Relaxed structures from a DFT study of interstitial O at the coincidence interface of RuAl(110) with Ti(0001)

They can include metastable forms and reference structures, such as a clean host or a free molecule. Learned potentials proposed many of the starting structures, and made any amorphous part.

A periodic cell (Al60ORu60Ti72), relaxed in r2SCAN with the first 38 atoms held:
193
Lattice="8.9482 4.2182 0 -2.9827 12.6547 0 -0.1492 -0.9537 22.2344" pbc="T T T"
Ti 2.856 1.254 19.24
Ti 2.778 13.701 19.25
Ti -0.05 1.439 19.283
Ti -1.22 3.969 19.327
Ti 4.975 8.47 19.323
Ti 6.72 10.925 19.283
Ti 3.974 11.203 19.319
Ti 5.659 13.474 19.33
Ti 6.041 5.853 19.366
Ti 3.259 6.085 19.406
Ti 0.498 6.358 19.377
Ti 2.273 8.807 19.404
Ti -0.477 9.043 19.405
Ti 7.348 3.346 19.546
Ti 4.458 3.516 19.536
Ti 1.592 3.727 19.467
Ti 1.17 11.446 19.471
Ti -1.696 11.624 19.53
Ru 5.856 7.551 21.419
Ru 5.816 11.782 21.43
Ru -0.094 3.385 21.458
Ru 2.894 3.369 21.535
Ru -0.136 7.584 21.454
Ru 2.866 7.565 21.456
Ru -0.166 11.747 21.544
Ru 2.815 11.728 21.479
Ru -0.139 -0.886 21.566
Ru 5.859 3.344 21.566
Al 1.38 1.241 21.705
Al 4.337 1.221 21.696
Al -1.605 5.46 21.748
Al 4.301 13.88 21.736
Al 4.407 5.44 21.793
Al 7.379 5.45 21.752
Al 1.424 5.458 21.792
Al -1.681 9.682 21.786
Al 1.304 9.677 21.804
Al 4.324 9.673 21.759
Ru 0.032 2.19 1.52
Ru 2.999 2.181 1.504
Al 1.518 4.294 1.507
Al 4.501 4.287 1.533
Al 7.472 4.289 1.541
Ru 0.02 6.398 1.536
Ru 6.006 6.405 1.545
Al -1.491 8.505 1.49
Al 1.503 8.509 1.497
Al 4.501 8.512 1.488
Al 7.487 8.514 1.484
Ru 2.993 10.615 1.549
Ru 5.982 10.616 1.527
Al -1.486 12.728 1.536
Al 1.496 12.723 1.512
Al 4.474 12.721 1.487
Ru 2.983 14.826 1.514
Ru 5.955 14.827 1.538
Ru 3.019 6.4 1.559
Ru -0.007 10.614 1.56
Ru 0.006 0.066 3.628
Al 1.505 2.177 3.648
Al 4.48 2.175 3.645
Ru 0.016 4.288 3.608
Ru 2.997 4.285 3.622
Ru 5.979 4.284 3.63
Ru 0.004 8.501 3.604
Ru 2.996 8.503 3.601
Ru 5.986 8.507 3.602
Ru 0.003 12.721 3.622
Ru 2.986 12.718 3.612
Ru 5.965 12.717 3.602
Al -1.48 6.395 3.654
Al 1.503 6.395 3.661
Al 4.5 6.395 3.666
Al 7.481 6.396 3.655
Al -1.499 10.61 3.664
Al 1.492 10.61 3.667
Al 4.485 10.61 3.658
Al 4.472 14.828 3.655
Ru 2.984 2.176 5.75
Al 1.498 4.284 5.717
Al 4.489 4.284 5.732
Al 7.461 4.281 5.74
Al -1.505 8.5 5.699
Al 1.496 8.503 5.698
Al 4.487 8.5 5.695
Al 7.479 8.504 5.709
Al -1.501 12.72 5.73
Al 1.481 12.718 5.711
Al 4.479 12.718 5.706
Ru 0.002 2.174 5.759
Ru 0.005 6.397 5.757
Ru 2.993 6.39 5.754
Ru 5.984 6.395 5.758
Ru -0.01 10.607 5.763
Ru 2.987 10.611 5.758
Ru 5.972 10.605 5.758
Ru 2.985 14.829 5.753
Ru 5.964 14.829 5.762
Al 1.484 2.168 7.848
Al 4.47 2.174 7.84
Ru 0.016 4.278 7.843
Ru 2.99 4.279 7.843
Ru -0.021 8.498 7.811
Ru 2.995 8.497 7.798
Ru 5.98 8.497 7.819
Ru -0.024 12.71 7.844
Ru 2.965 12.717 7.809
Ru 5.956 12.715 7.834
Ru -0.013 0.058 7.882
Ru 5.973 4.284 7.878
Al -1.495 6.385 7.872
Al 1.492 6.388 7.859
Al 4.496 6.386 7.856
Al 7.454 6.387 7.883
Al -1.509 10.608 7.89
Al 1.477 10.604 7.856
Al 4.481 10.609 7.871
Al 4.472 14.826 7.864
Al -1.504 8.489 9.85
Al 1.483 8.468 9.756
Al 4.508 8.508 9.817
Al 7.481 8.475 9.835
Al 1.448 12.734 9.822
Al 4.4 12.717 9.815
Al 1.541 4.285 9.886
Al 4.481 4.265 9.89
Al 7.443 4.28 9.937
Al -1.526 12.706 9.899
Ru 2.966 2.17 10.043
Ru 0.008 2.185 10.086
Ru -0.007 6.352 10.138
Ru 3.012 6.402 10.055
Ru 2.955 10.597 10.103
Ru 2.956 14.81 10.061
Ru 5.939 14.774 10.143
Ru 5.938 6.417 10.18
Ru 0.007 10.602 10.205
Ru 5.949 10.62 10.176
Ti 4.412 2.075 12.054
Ti 1.526 2.174 12.088
Ti 7.521 6.572 12.1
Ti 1.801 6.821 12.106
Ti 4.325 14.569 12.125
Ti 1.108 9.694 12.235
Ti 3.917 9.868 12.179
Ti -1.707 10.103 12.217
Ti 5.573 12.103 12.175
Ti 2.7 12.251 12.217
Ti 0.177 4.639 12.282
Ti 4.516 7.05 12.291
Ti -0.808 7.309 12.3
Ti 6.417 9.163 12.267
Ti -0.082 12.345 12.277
Ti -0.024 -0.081 12.361
Ti 5.949 4.379 12.378
Ti 3.153 4.541 12.375
O 2.752 8.415 12.661
Ti 2.947 1.29 14.506
Ti 0.061 1.551 14.538
Ti 5.645 13.553 14.539
Ti 2.767 13.762 14.503
Ti 7.411 3.447 14.644
Ti 1.712 3.808 14.609
Ti -1.115 4.063 14.637
Ti 6.139 6.002 14.564
Ti 0.575 6.336 14.618
Ti 2.369 8.619 14.565
Ti -0.474 9.006 14.552
Ti 6.702 10.879 14.573
Ti 3.975 11.233 14.584
Ti 1.204 11.288 14.565
Ti -1.653 11.635 14.643
Ti 4.545 3.576 14.666
Ti 3.382 6.042 14.75
Ti 5.12 8.545 14.785
Ti 4.348 1.974 16.997
Ti 1.475 2.181 16.984
Ti 7.58 6.632 16.977
Ti 4.805 6.866 17.044
Ti -0.774 7.411 17.009
Ti 3.688 9.554 17.008
Ti 0.92 9.745 17.038
Ti -1.885 9.969 17.027
Ti 5.355 11.876 16.973
Ti 2.525 12.083 17.019
Ti 4.223 14.413 16.98
Ti -0.114 -0.181 17.098
Ti 5.978 4.274 17.114
Ti 3.154 4.485 17.144
Ti 0.367 4.766 17.078
Ti 2.024 7.143 17.061
Ti 6.523 9.305 17.051
Ti -0.266 12.256 17.059

A periodic cell (Al60ORu60Ti72), relaxed in r2SCAN with the first 38 atoms held:
193
Lattice="8.9482 4.2182 0 -2.9827 12.6547 0 -0.1492 -0.9537 22.2344" pbc="T T T"
Ti 2.856 1.254 19.24
Ti 2.778 13.701 19.25
Ti -0.05 1.439 19.283
Ti -1.22 3.969 19.327
Ti 4.975 8.47 19.323
Ti 6.72 10.925 19.283
Ti 3.974 11.203 19.319
Ti 5.659 13.474 19.33
Ti 6.041 5.853 19.366
Ti 3.259 6.085 19.406
Ti 0.498 6.358 19.377
Ti 2.273 8.807 19.404
Ti -0.477 9.043 19.405
Ti 7.348 3.346 19.546
Ti 4.458 3.516 19.536
Ti 1.592 3.727 19.467
Ti 1.17 11.446 19.471
Ti -1.696 11.624 19.53
Ru 5.856 7.551 21.419
Ru 5.816 11.782 21.43
Ru -0.094 3.385 21.458
Ru 2.894 3.369 21.535
Ru -0.136 7.584 21.454
Ru 2.866 7.565 21.456
Ru -0.166 11.747 21.544
Ru 2.815 11.728 21.479
Ru -0.139 -0.886 21.566
Ru 5.859 3.344 21.566
Al 1.38 1.241 21.705
Al 4.337 1.221 21.696
Al -1.605 5.46 21.748
Al 4.301 13.88 21.736
Al 4.407 5.44 21.793
Al 7.379 5.45 21.752
Al 1.424 5.458 21.792
Al -1.681 9.682 21.786
Al 1.304 9.677 21.804
Al 4.324 9.673 21.759
Ru 0.027 2.18 1.519
Ru 2.996 2.17 1.502
Al 1.514 4.284 1.505
Al 4.494 4.277 1.532
Al 7.469 4.278 1.542
Ru 0.014 6.388 1.534
Ru 6.002 6.394 1.546
Al -1.498 8.495 1.49
Al 1.498 8.499 1.497
Al 4.492 8.502 1.488
Al 7.481 8.505 1.484
Ru 2.988 10.605 1.548
Ru 5.976 10.605 1.528
Al -1.491 12.717 1.536
Al 1.49 12.713 1.513
Al 4.467 12.711 1.491
Ru 2.979 14.815 1.514
Ru 5.951 14.816 1.539
Ru 3.014 6.389 1.556
Ru -0.012 10.603 1.558
Ru 0 0.046 3.63
Al 1.501 2.156 3.641
Al 4.466 2.156 3.646
Ru 0.009 4.268 3.606
Ru 2.986 4.266 3.619
Ru 5.968 4.264 3.628
Ru -0.009 8.481 3.603
Ru 2.983 8.486 3.603
Ru 5.972 8.487 3.598
Ru -0.005 12.699 3.624
Ru 2.972 12.701 3.615
Ru 5.956 12.698 3.606
Al -1.49 6.374 3.654
Al 1.492 6.377 3.656
Al 4.485 6.375 3.663
Al 7.473 6.375 3.654
Al -1.506 10.589 3.667
Al 1.481 10.589 3.664
Al 4.47 10.592 3.661
Al 4.462 14.808 3.655
Ru 0.005 2.145 5.747
Al 1.497 4.257 5.716
Al 4.464 4.256 5.729
Al 7.45 4.254 5.738
Ru 5.964 6.362 5.746
Al -1.502 8.472 5.708
Al 1.464 8.473 5.697
Al 4.464 8.475 5.695
Al 7.465 8.472 5.692
Al -1.506 12.687 5.736
Al 1.462 12.692 5.723
Al 4.449 12.69 5.706
Ru 2.966 2.145 5.757
Ru -0.007 6.362 5.756
Ru 2.971 6.368 5.752
Ru -0.017 10.58 5.768
Ru 2.958 10.581 5.761
Ru 5.957 10.583 5.755
Ru 2.963 14.802 5.752
Ru 5.95 14.798 5.76
Al 4.438 2.132 7.848
Ru 0.005 4.245 7.825
Al 7.47 6.346 7.833
Al 4.453 6.355 7.836
Ru -0.025 8.463 7.843
Ru 2.937 8.467 7.805
Ru 5.973 8.461 7.782
Al 4.443 10.569 7.848
Ru 2.933 12.675 7.831
Ru 5.929 12.68 7.811
Al 4.444 14.79 7.849
Ru -0.021 0.022 7.875
Al 1.466 2.133 7.874
Ru 2.977 4.246 7.86
Ru 5.945 4.238 7.86
Al -1.497 6.356 7.867
Al 1.468 6.353 7.875
Al -1.516 10.567 7.879
Al 1.451 10.572 7.899
Ru -0.043 12.673 7.873
Al 4.48 8.442 9.712
Al -1.583 8.448 9.819
Al 7.48 8.454 9.815
Al 4.395 12.685 9.808
Al 1.504 4.233 9.866
Al 7.433 4.216 9.907
Al 4.468 4.252 9.927
Al 1.457 8.448 9.876
Al -1.554 12.667 9.924
Al 1.419 12.668 9.87
Ru 5.982 6.353 10.004
Ru -0.052 2.149 10.138
Ru 2.947 2.13 10.082
Ru 2.974 6.379 10.091
Ru 5.923 10.543 10.102
Ru 5.905 14.749 10.085
Ru 2.922 14.774 10.05
Ru -0.046 6.334 10.187
Ru -0.054 10.515 10.194
Ru 2.968 10.563 10.199
Ti 4.657 6.617 12.001
Ti 4.428 2.027 12.09
Ti 1.469 2.2 12.08
Ti 4.336 14.579 12.062
Ti 7.391 6.864 12.217
Ti -0.538 7.696 12.207
Ti 3.908 9.475 12.198
Ti 6.756 9.676 12.189
Ti -1.742 10.176 12.184
Ti 5.557 12.071 12.205
Ti 2.785 12.179 12.231
Ti 0.306 4.754 12.298
Ti 2.004 7.071 12.313
Ti 1.144 9.912 12.303
Ti -0.103 12.416 12.314
Ti -0.09 0.004 12.383
Ti 3.071 4.45 12.361
Ti 6.028 4.353 12.393
O 5.566 8.223 12.625
Ti 2.919 1.364 14.527
Ti 0.04 1.613 14.541
Ti 5.206 8.421 14.53
Ti 4.035 11.076 14.52
Ti 5.621 13.563 14.515
Ti 2.838 13.749 14.499
Ti 3.417 6.146 14.616
Ti 0.588 6.447 14.601
Ti 2.367 8.777 14.577
Ti -0.464 9.116 14.583
Ti 6.817 11.022 14.595
Ti 1.194 11.454 14.629
Ti -1.641 11.693 14.631
Ti 7.413 3.386 14.668
Ti 4.579 3.616 14.653
Ti 1.734 3.877 14.67
Ti 6.227 5.848 14.716
Ti -0.992 4.127 14.786
Ti 4.351 1.971 16.976
Ti 1.475 2.217 16.977
Ti 7.6 6.632 17.019
Ti 4.82 6.889 17.022
Ti -0.746 7.431 17.007
Ti 6.499 9.311 17.025
Ti 3.728 9.53 17.003
Ti 0.935 9.778 17.047
Ti -1.889 9.984 17.011
Ti 5.359 11.896 16.981
Ti 2.557 12.071 17.013
Ti 4.234 14.42 17.017
Ti -0.118 -0.157 17.095
Ti 5.992 4.261 17.144
Ti 3.186 4.513 17.122
Ti 0.394 4.825 17.104
Ti 2.031 7.165 17.058
Ti -0.265 12.277 17.071

A periodic cell (Al60ORu60Ti72), relaxed in r2SCAN with the first 38 atoms held:
193
Lattice="8.9482 4.2182 0 -2.9827 12.6547 0 -0.1492 -0.9537 22.2344" pbc="T T T"
Ti 2.856 1.254 19.24
Ti 2.778 13.701 19.25
Ti -0.05 1.439 19.283
Ti -1.22 3.969 19.327
Ti 4.975 8.47 19.323
Ti 6.72 10.925 19.283
Ti 3.974 11.203 19.319
Ti 5.659 13.474 19.33
Ti 6.041 5.853 19.366
Ti 3.259 6.085 19.406
Ti 0.498 6.358 19.377
Ti 2.273 8.807 19.404
Ti -0.477 9.043 19.405
Ti 7.348 3.346 19.546
Ti 4.458 3.516 19.536
Ti 1.592 3.727 19.467
Ti 1.17 11.446 19.471
Ti -1.696 11.624 19.53
Ru 5.856 7.551 21.419
Ru 5.816 11.782 21.43
Ru -0.094 3.385 21.458
Ru 2.894 3.369 21.535
Ru -0.136 7.584 21.454
Ru 2.866 7.565 21.456
Ru -0.166 11.747 21.544
Ru 2.815 11.728 21.479
Ru -0.139 -0.886 21.566
Ru 5.859 3.344 21.566
Al 1.38 1.241 21.705
Al 4.337 1.221 21.696
Al -1.605 5.46 21.748
Al 4.301 13.88 21.736
Al 4.407 5.44 21.793
Al 7.379 5.45 21.752
Al 1.424 5.458 21.792
Al -1.681 9.682 21.786
Al 1.304 9.677 21.804
Al 4.324 9.673 21.759
Ru 0.037 2.194 1.52
Ru 3.005 2.184 1.503
Al 1.525 4.297 1.511
Al 4.505 4.29 1.536
Al 7.478 4.291 1.543
Ru 0.026 6.403 1.539
Ru 6.011 6.409 1.547
Al -1.483 8.507 1.494
Al 1.511 8.511 1.5
Al 4.506 8.515 1.49
Al 7.493 8.517 1.488
Ru 5.989 10.619 1.531
Al -1.481 12.73 1.536
Al 1.502 12.726 1.513
Al 4.482 12.723 1.491
Ru 2.989 14.829 1.514
Ru 5.961 14.829 1.54
Ru 3.024 6.404 1.56
Ru -0.001 10.616 1.561
Ru 3 10.618 1.551
Ru 0.015 0.071 3.63
Al 1.519 2.182 3.644
Al 4.49 2.18 3.643
Ru 0.03 4.294 3.613
Ru 3.01 4.292 3.627
Ru 5.988 4.29 3.634
Ru 0.018 8.506 3.612
Ru 3.006 8.509 3.609
Ru 5.995 8.513 3.606
Ru 0.014 12.723 3.622
Ru 2.999 12.722 3.613
Ru 5.981 12.721 3.609
Al -1.464 6.399 3.663
Al 1.516 6.401 3.667
Al 4.507 6.402 3.67
Al 7.49 6.402 3.658
Al -1.485 10.613 3.67
Al 1.504 10.614 3.671
Al 4.496 10.615 3.666
Al 4.484 14.832 3.656
Al 1.527 4.295 5.725
Al 4.502 4.294 5.743
Al 7.473 4.29 5.745
Al -1.469 8.509 5.717
Al 1.512 8.512 5.716
Al 4.5 8.513 5.709
Al 7.496 8.513 5.708
Al -1.488 12.725 5.726
Al 1.496 12.725 5.709
Al 4.493 12.724 5.708
Ru 0.025 2.183 5.752
Ru 3.002 2.184 5.75
Ru 0.032 6.406 5.773
Ru 3.009 6.406 5.769
Ru 5.993 6.403 5.761
Ru 0.012 10.614 5.774
Ru 2.999 10.615 5.766
Ru 5.994 10.618 5.764
Ru 2.998 14.836 5.751
Ru 5.979 14.832 5.764
Al 1.509 2.18 7.835
Al 4.485 2.184 7.84
Ru 0.05 4.297 7.839
Al 7.493 6.393 7.848
Ru 3.006 8.511 7.838
Ru 6.011 8.507 7.813
Ru -0.013 12.716 7.836
Ru 2.977 12.72 7.808
Ru 5.985 12.723 7.83
Ru 0.007 0.054 7.88
Ru 3.021 4.301 7.872
Ru 5.989 4.286 7.891
Al -1.451 6.401 7.879
Al 1.53 6.405 7.898
Al 4.505 6.4 7.872
Ru 0.026 8.514 7.86
Al -1.485 10.607 7.892
Al 1.503 10.613 7.892
Al 4.497 10.614 7.865
Al 4.48 14.829 7.861
Al 4.562 8.495 9.809
Al 7.544 8.486 9.825
Al 1.437 12.743 9.803
Al 4.424 12.714 9.787
Al 1.562 4.297 9.879
Al 4.509 4.304 9.93
Al 7.467 4.27 9.937
Al -1.489 8.48 9.859
Al 1.531 8.504 9.881
Al -1.519 12.708 9.89
Ru 2.976 2.181 10.045
Ru 0.041 2.184 10.057
Ru 6.033 6.428 10.075
Ru 6 10.587 10.132
Ru 2.961 14.802 10.08
Ru 5.937 14.76 10.144
Ru 0.042 6.376 10.196
Ru 3.049 6.454 10.156
Ru 0.005 10.621 10.222
Ru 3.004 10.624 10.167
Ti 4.358 2.059 12.04
Ti 1.495 2.2 12.086
Ti 7.569 6.568 12.085
Ti 5.454 11.872 12.133
Ti 2.606 12.106 12.131
Ti 4.316 14.496 12.102
Ti 4.718 6.743 12.156
Ti 6.37 9.165 12.211
Ti 3.628 9.345 12.217
Ti -1.761 10.06 12.214
Ti 0.215 4.733 12.274
Ti 1.915 7.01 12.326
Ti -0.816 7.305 12.334
Ti 0.967 9.758 12.345
Ti -0.136 12.375 12.283
Ti -0.059 -0.109 12.369
Ti 6.007 4.274 12.392
Ti 3.083 4.518 12.368
O 4.084 12.819 13.356
Ti 2.887 1.32 14.518
Ti 0.056 1.535 14.533
Ti 3.892 11.118 14.537
Ti 2.712 13.743 14.541
Ti 1.682 3.825 14.624
Ti -1.141 4.042 14.577
Ti 6.179 5.957 14.559
Ti 3.375 6.166 14.62
Ti 0.561 6.366 14.648
Ti 5.016 8.471 14.59
Ti -0.577 8.98 14.599
Ti 6.698 10.807 14.619
Ti -1.705 11.606 14.631
Ti 5.591 13.475 14.566
Ti 7.387 3.432 14.709
Ti 4.529 3.619 14.655
Ti 2.218 8.714 14.651
Ti 1.07 11.345 14.654
Ti 5.337 11.85 16.941
Ti 4.335 1.967 16.968
Ti 1.468 2.192 16.993
Ti 7.584 6.61 16.985
Ti 4.797 6.869 17.021
Ti -0.784 7.396 17.022
Ti 6.478 9.245 17.026
Ti 3.687 9.518 16.986
Ti -1.913 9.961 17.023
Ti 2.519 12.063 16.982
Ti 4.199 14.394 16.971
Ti -0.122 -0.183 17.106
Ti 5.964 4.267 17.124
Ti 3.139 4.499 17.124
Ti 0.333 4.762 17.079
Ti 2.013 7.131 17.074
Ti 0.885 9.737 17.058
Ti -0.297 12.263 17.07

A periodic cell (Al60ORu60Ti72), relaxed in r2SCAN with the first 38 atoms held:
193
Lattice="8.9482 4.2182 0 -2.9827 12.6547 0 -0.1492 -0.9537 22.2344" pbc="T T T"
Ti 2.856 1.254 19.24
Ti 2.778 13.701 19.25
Ti -0.05 1.439 19.283
Ti -1.22 3.969 19.327
Ti 4.975 8.47 19.323
Ti 6.72 10.925 19.283
Ti 3.974 11.203 19.319
Ti 5.659 13.474 19.33
Ti 6.041 5.853 19.366
Ti 3.259 6.085 19.406
Ti 0.498 6.358 19.377
Ti 2.273 8.807 19.404
Ti -0.477 9.043 19.405
Ti 7.348 3.346 19.546
Ti 4.458 3.516 19.536
Ti 1.592 3.727 19.467
Ti 1.17 11.446 19.471
Ti -1.696 11.624 19.53
Ru 5.856 7.551 21.419
Ru 5.816 11.782 21.43
Ru -0.094 3.385 21.458
Ru 2.894 3.369 21.535
Ru -0.136 7.584 21.454
Ru 2.866 7.565 21.456
Ru -0.166 11.747 21.544
Ru 2.815 11.728 21.479
Ru -0.139 -0.886 21.566
Ru 5.859 3.344 21.566
Al 1.38 1.241 21.705
Al 4.337 1.221 21.696
Al -1.605 5.46 21.748
Al 4.301 13.88 21.736
Al 4.407 5.44 21.793
Al 7.379 5.45 21.752
Al 1.424 5.458 21.792
Al -1.681 9.682 21.786
Al 1.304 9.677 21.804
Al 4.324 9.673 21.759
Ru 0.035 2.187 1.518
Ru 3.003 2.177 1.501
Al 1.521 4.291 1.505
Al 4.503 4.284 1.529
Al 7.478 4.285 1.538
Ru 0.023 6.397 1.537
Ru 6.009 6.403 1.544
Al -1.487 8.501 1.491
Al 1.509 8.506 1.498
Al 4.502 8.509 1.487
Al 7.489 8.511 1.485
Ru 2.998 10.61 1.549
Ru 5.985 10.612 1.53
Al -1.481 12.724 1.533
Al 1.501 12.719 1.51
Al 4.48 12.717 1.489
Ru 2.988 14.821 1.511
Ru 5.96 14.822 1.537
Ru 3.021 6.398 1.558
Ru -0.002 10.609 1.559
Ru 0.015 0.058 3.623
Al 1.515 2.169 3.64
Al 4.488 2.167 3.637
Ru 0.022 4.282 3.605
Ru 3.005 4.279 3.615
Ru 5.986 4.277 3.621
Ru 0.013 8.494 3.606
Ru 3.003 8.498 3.607
Ru 5.987 8.502 3.601
Ru 0.014 12.71 3.618
Ru 2.994 12.708 3.61
Ru 5.977 12.709 3.606
Al 4.481 14.819 3.65
Al -1.473 6.388 3.661
Al 1.512 6.389 3.663
Al 4.504 6.389 3.664
Al 7.485 6.39 3.652
Al -1.487 10.601 3.664
Al 1.503 10.601 3.669
Al 4.491 10.604 3.665
Ru 0.016 2.166 5.744
Ru 2.999 2.163 5.74
Al 1.519 4.277 5.703
Al 4.502 4.276 5.715
Al 7.472 4.272 5.726
Al -1.476 8.491 5.711
Al 1.505 8.492 5.712
Al 4.493 8.495 5.709
Al 7.477 8.497 5.696
Al -1.486 12.708 5.719
Al 1.496 12.706 5.709
Al 4.482 12.706 5.703
Ru 2.996 14.817 5.744
Ru 0.02 6.389 5.765
Ru 3.006 6.389 5.759
Ru 5.986 6.387 5.755
Ru 0.009 10.595 5.767
Ru 2.993 10.595 5.769
Ru 5.983 10.602 5.768
Ru 5.978 14.815 5.755
Al 1.507 2.156 7.818
Al 4.486 2.154 7.824
Ru 0.027 4.276 7.805
Ru 3.022 4.278 7.826
Al 7.475 6.372 7.849
Ru 0.015 8.485 7.849
Ru 2.994 8.483 7.839
Ru 5.992 8.483 7.82
Ru -0.01 12.689 7.835
Ru 2.975 12.694 7.816
Ru 5.969 12.7 7.819
Al 4.482 14.807 7.845
Ru 0.007 0.04 7.856
Ru 5.99 4.267 7.859
Al -1.469 6.377 7.884
Al 1.522 6.382 7.878
Al 4.498 6.38 7.874
Al -1.49 10.584 7.881
Al 1.492 10.586 7.889
Al 4.486 10.585 7.88
Al 1.548 4.265 9.781
Al -1.522 8.46 9.839
Al 4.523 8.469 9.828
Al 7.526 8.466 9.811
Al 1.445 12.698 9.823
Al 4.429 12.692 9.808
Al 4.522 4.255 9.869
Al 7.473 4.253 9.903
Al 1.517 8.472 9.883
Al -1.521 12.677 9.888
Ru 0.038 2.165 10.031
Ru 2.99 2.15 10.015
Ru 2.971 14.78 10.044
Ru 6.003 6.401 10.108
Ru 5.938 14.754 10.111
Ru 0.043 6.35 10.179
Ru 3.025 6.391 10.173
Ru -0.015 10.566 10.193
Ru 2.979 10.599 10.165
Ru 5.971 10.563 10.15
Ti 1.529 2.098 11.999
Ti 4.461 2.056 12.026
Ti 7.559 6.603 12.06
Ti 4.328 14.497 12.111
Ti 0.097 4.835 12.227
Ti 6.347 9.182 12.199
Ti 3.671 9.494 12.24
Ti -1.799 10.065 12.228
Ti 5.446 11.922 12.21
Ti 2.688 12.173 12.208
Ti 3.292 4.63 12.288
Ti 4.755 6.883 12.26
Ti -0.763 7.43 12.3
Ti 0.979 9.806 12.328
Ti -0.105 12.361 12.271
Ti -0.054 -0.104 12.364
Ti 6.059 4.309 12.371
Ti 1.969 7.092 12.367
O 1.644 3.852 12.679
Ti 5.582 13.49 14.52
Ti 2.768 13.746 14.493
Ti 2.921 1.275 14.555
Ti 0.034 1.513 14.578
Ti 1.716 3.847 14.597
Ti -1.164 4.048 14.628
Ti 6.202 5.96 14.56
Ti 5.013 8.511 14.63
Ti 2.241 8.742 14.639
Ti -0.567 9.003 14.59
Ti 6.706 10.856 14.557
Ti 3.911 11.122 14.556
Ti 1.123 11.381 14.626
Ti -1.671 11.614 14.622
Ti 7.404 3.376 14.659
Ti 4.554 3.622 14.674
Ti 3.395 6.16 14.665
Ti 0.54 6.412 14.693
Ti 4.347 1.97 16.975
Ti 1.472 2.199 17.003
Ti 7.583 6.622 16.997
Ti 4.815 6.878 17.033
Ti -0.792 7.41 17.021
Ti 6.488 9.286 17.018
Ti 3.681 9.53 17.01
Ti -1.913 9.975 17.036
Ti 5.345 11.862 16.973
Ti 2.522 12.075 17.012
Ti 4.209 14.399 17
Ti -0.122 -0.178 17.098
Ti 5.982 4.272 17.113
Ti 3.147 4.504 17.13
Ti 0.35 4.774 17.093
Ti 2.02 7.16 17.081
Ti 0.893 9.753 17.05
Ti -0.289 12.269 17.067
